Relaxed point defects in In10CuCd4Li4Ag5S24 (P-4)

Each is one defect in a periodic cell, named by the atoms that it adds and removes. Nearby atoms may have rearranged, and its site needn't be the most stable one. Unless it was free, the lattice is the bulk crystal's, which may come from another functional.

One Ag vacancy (Ag19Cd16Cu4In40Li16S96), relaxed in r2SCAN+rVV10:
191
Lattice="11.5589 0 0 0 11.5589 0 0 0 33.7841" pbc="T T T"
In 0 0 0.027
In 5.779 0 0.019
Cu 2.889 2.89 0.018
Cu 8.67 2.889 0.018
In 0 5.779 0.02
In 5.779 5.779 0.021
Cu 2.889 8.67 0.018
Cu 8.67 8.669 0.018
S 1.467 1.572 1.295
S 7.247 1.567 1.291
S 4.311 4.212 1.292
S 10.093 4.211 1.291
S 1.466 7.348 1.291
S 7.248 7.347 1.292
S 4.312 9.992 1.291
S 10.092 9.987 1.295
Cd 2.891 0.003 2.804
Cd 2.884 5.778 2.803
Cd 8.675 5.781 2.803
Cd 8.668 11.556 2.804
In 0 2.894 2.918
In 5.779 2.889 2.908
In 0 8.665 2.918
In 5.78 8.67 2.908
S 4.315 1.47 4.21
S 10.09 1.468 4.206
S 1.462 4.319 4.218
S 7.25 4.308 4.205
S 10.097 7.24 4.218
S 4.309 7.251 4.205
S 1.468 10.091 4.206
S 7.244 10.089 4.21
Li 2.885 2.89 5.667
Li 8.663 2.881 5.665
Li 2.896 8.678 5.665
Li 8.674 8.668 5.667
Cd 5.779 5.779 5.846
Cd 0 0 5.864
Cd 5.779 0 5.867
Cd 0 5.779 5.9
S 7.291 1.538 7.021
S 1.5 1.555 7.003
S 4.294 4.218 7
S 10.068 4.194 7.013
S 7.265 7.341 7
S 1.491 7.365 7.013
S 4.268 10.021 7.021
S 10.059 10.003 7.003
Ag 2.897 5.789 8.421
Ag 8.662 5.77 8.421
Ag 8.767 0.07 8.504
In 11.53 2.831 8.491
In 5.778 2.87 8.456
In 0.029 8.728 8.491
In 5.781 8.689 8.456
Ag 2.791 11.489 8.504
S 4.336 1.448 9.868
S 1.433 4.31 9.854
S 7.221 4.285 9.885
S 10.125 7.249 9.854
S 4.338 7.274 9.885
S 7.222 10.111 9.868
S 10.286 1.373 10.013
S 1.273 10.186 10.013
In 8.726 2.82 11.223
In 2.833 8.738 11.223
In 2.824 2.829 11.289
In 8.735 8.73 11.289
Ag 5.779 0 11.389
Ag 0 5.779 11.355
Ag 5.779 5.779 11.36
S 1.377 1.372 12.598
S 10.182 10.187 12.598
S 7.262 1.516 12.739
S 4.282 4.262 12.701
S 10.094 4.26 12.723
S 1.465 7.299 12.723
S 7.277 7.297 12.701
S 4.297 10.043 12.739
In 2.837 0.036 14.024
Li 0.04 2.818 14.008
Li 11.519 8.741 14.008
In 8.722 11.523 14.024
Li 5.772 2.9 14.054
In 2.881 5.78 14.06
In 8.678 5.779 14.06
Li 5.787 8.659 14.054
S 4.371 1.435 15.393
S 10.16 1.436 15.42
S 1.386 4.331 15.399
S 7.176 4.35 15.413
S 4.383 7.209 15.413
S 10.173 7.228 15.399
S 1.399 10.123 15.42
S 7.188 10.124 15.393
In 0 0 16.848
In 5.779 0 16.82
In 0 5.779 16.838
Ag 2.889 2.887 16.862
Ag 8.669 2.887 16.87
In 5.779 5.779 16.857
Ag 2.89 8.671 16.87
Ag 8.67 8.672 16.862
S 1.431 1.387 18.317
S 7.202 1.381 18.305
S 4.345 4.392 18.315
S 10.128 4.4 18.311
S 1.431 7.158 18.311
S 7.214 7.167 18.315
S 4.357 10.178 18.305
S 10.128 10.172 18.317
In 0 2.894 19.649
In 5.776 2.883 19.65
In 0 8.665 19.649
In 5.783 8.676 19.65
Li 8.667 0.002 19.668
Li 2.89 5.779 19.676
Li 8.669 5.779 19.676
Li 2.892 11.557 19.668
S 4.269 1.478 21.023
S 10.05 1.484 21.017
S 1.508 4.299 21.022
S 7.285 4.294 21.018
S 4.274 7.265 21.018
S 10.051 7.26 21.022
S 1.509 10.075 21.017
S 7.29 10.081 21.023
Ag 0 0 22.378
Ag 5.779 0 22.388
Ag 0 5.779 22.388
Ag 5.779 5.779 22.381
In 2.888 2.889 22.511
In 8.668 2.889 22.509
In 2.891 8.67 22.509
In 8.671 8.67 22.511
S 1.465 1.422 23.908
S 7.246 1.425 23.91
S 4.313 4.356 23.907
S 10.091 4.354 23.909
S 1.468 7.205 23.909
S 7.246 7.203 23.907
S 4.313 10.134 23.91
S 10.094 10.137 23.908
In 2.889 0 25.348
In 8.67 0 25.348
In 2.89 5.78 25.347
In 8.669 5.779 25.347
Ag 0 2.889 25.381
Ag 5.778 2.891 25.38
Ag 0 8.67 25.381
Ag 5.781 8.668 25.38
S 4.219 1.488 26.809
S 9.999 1.489 26.81
S 1.56 4.291 26.809
S 7.339 4.291 26.809
S 4.22 7.268 26.809
S 9.999 7.268 26.809
S 1.56 10.07 26.81
S 7.34 10.071 26.809
Cd 0 0 27.968
Cd 5.779 0 27.967
Cd 0 5.779 27.967
Cd 5.779 5.779 27.968
Li 2.89 2.89 28.148
Li 8.669 2.89 28.149
Li 2.89 8.669 28.149
Li 8.669 8.669 28.148
S 1.469 1.47 29.611
S 7.249 1.469 29.612
S 4.31 4.31 29.611
S 10.089 4.31 29.611
S 1.47 7.249 29.611
S 7.249 7.249 29.611
S 4.31 10.09 29.612
S 10.09 10.089 29.611
In 2.889 0 30.912
In 8.67 0 30.912
In 2.89 5.78 30.911
In 8.669 5.779 30.911
Cd -0.001 2.889 31.022
Cd 5.78 2.89 31.022
Cd 0.001 8.67 31.022
Cd 5.779 8.669 31.022
S 4.211 1.467 32.527
S 9.992 1.465 32.529
S 1.568 4.313 32.526
S 7.348 4.313 32.528
S 4.211 7.246 32.528
S 9.991 7.246 32.526
S 1.567 10.094 32.529
S 7.348 10.092 32.527
